Relaxed structures: P6/mmm NbB2(10-11) on Fm-3m HfN(100)

7 cells of NbB2(10-11) on 9 of HfN(100), with [11-2-3] along [001]; the film is strained by +1.0% and −1.9% in the plane and +0.4% along its normal. The learned potential PET-MAD placed the film on the substrate, for up to three pairs of terminations. DFT then relaxed up to 6 Å on each side of the interface, with the rest of the substrate held and the rest of the film rigid, and the same atoms of each slab alone.

The strained slab of P6/mmm NbB2(10-11) alone (84 B and 42 Nb atoms), relaxed in r2SCAN+rVV10:
126
Lattice="3.192 3.192 0 -15.9599 12.7679 0 0 0 25.6" pbc="T T F"
B -0.333 2.172 7.271
B -3.069 3.54 7.271
B -5.805 4.908 7.271
B -5.349 9.468 7.271
B -8.085 10.836 7.271
B -10.821 12.204 7.271
B -13.557 13.572 7.271
B 0.768 0.933 7.631
B -1.968 2.301 7.631
B -1.512 6.861 7.631
B -4.248 8.229 7.631
B -6.984 9.597 7.631
B -9.72 10.965 7.631
B -12.456 12.333 7.631
Nb 1.8 3.141 7.677
Nb -0.936 4.509 7.677
Nb -3.672 5.877 7.677
Nb -6.408 7.245 7.677
Nb -9.144 8.613 7.677
Nb -11.88 9.981 7.677
Nb -11.424 14.541 7.677
B 0.75 4.489 9.311
B -1.986 5.857 9.311
B -4.722 7.225 9.311
B -7.458 8.593 9.311
B -10.194 9.961 9.311
B -12.93 11.329 9.311
B -15.666 12.697 9.311
Nb -0.288 2.28 9.679
Nb -3.024 3.648 9.679
Nb -5.76 5.016 9.679
Nb -5.304 9.576 9.679
Nb -8.04 10.944 9.679
Nb -10.776 12.312 9.679
Nb -13.512 13.68 9.679
B 1.87 3.276 10
B -0.866 4.644 10
B -3.602 6.012 10
B -6.338 7.38 10
B -9.074 8.748 10
B -11.81 10.116 10
B -11.354 14.676 10
B 1.38 2.235 11.399
B -1.356 3.603 11.399
B -4.092 4.971 11.399
B -6.828 6.339 11.399
B -9.564 7.707 11.399
B -9.108 12.267 11.399
B -11.844 13.635 11.399
Nb 0.805 4.6 11.763
Nb -1.931 5.968 11.763
Nb -4.667 7.336 11.763
Nb -7.403 8.704 11.763
Nb -10.139 10.072 11.763
Nb -12.875 11.44 11.763
Nb -15.611 12.808 11.763
B -0.226 2.409 12.102
B -2.962 3.777 12.102
B -5.698 5.145 12.102
B -5.242 9.705 12.102
B -7.978 11.073 12.102
B -10.714 12.441 12.102
B -13.45 13.809 12.102
B -0.706 1.388 13.499
B -3.442 2.756 13.499
B -2.986 7.316 13.499
B -5.722 8.684 13.499
B -8.458 10.052 13.499
B -11.194 11.42 13.499
B -13.93 12.788 13.499
Nb 1.462 2.402 13.847
Nb -1.274 3.77 13.847
Nb -4.01 5.138 13.847
Nb -6.746 6.506 13.847
Nb -9.482 7.874 13.847
Nb -9.026 12.434 13.847
Nb -11.762 13.802 13.847
B 0.887 4.771 14.198
B -1.849 6.139 14.198
B -4.585 7.507 14.198
B -7.321 8.875 14.198
B -10.057 10.243 14.198
B -12.793 11.611 14.198
B -15.529 12.979 14.198
B 0.407 3.742 15.597
B -2.329 5.11 15.597
B -5.065 6.478 15.597
B -7.801 7.846 15.597
B -10.537 9.214 15.597
B -10.081 13.774 15.597
B -12.817 15.142 15.597
Nb -0.621 1.557 15.928
Nb -3.357 2.925 15.928
Nb -2.901 7.485 15.928
Nb -5.637 8.853 15.928
Nb -8.373 10.221 15.928
Nb -11.109 11.589 15.928
Nb -13.845 12.957 15.928
B 1.531 2.538 16.291
B -1.205 3.906 16.291
B -3.941 5.274 16.291
B -6.677 6.642 16.291
B -9.413 8.01 16.291
B -8.957 12.57 16.291
B -11.693 13.938 16.291
B 1.064 1.543 17.914
B -1.672 2.911 17.914
Nb 0.491 3.905 17.934
B -4.408 4.279 17.914
Nb -2.245 5.273 17.934
Nb -4.981 6.641 17.934
Nb -7.717 8.009 17.934
B -3.952 8.839 17.914
Nb -10.453 9.377 17.934
B -6.688 10.207 17.914
Nb -13.189 10.745 17.934
B -9.424 11.575 17.914
B -12.16 12.943 17.914
Nb -12.733 15.305 17.934
B -0.576 1.658 18.326
B -3.312 3.026 18.326
B -2.856 7.586 18.326
B -5.592 8.954 18.326
B -8.328 10.322 18.326
B -11.064 11.69 18.326
B -13.8 13.058 18.326
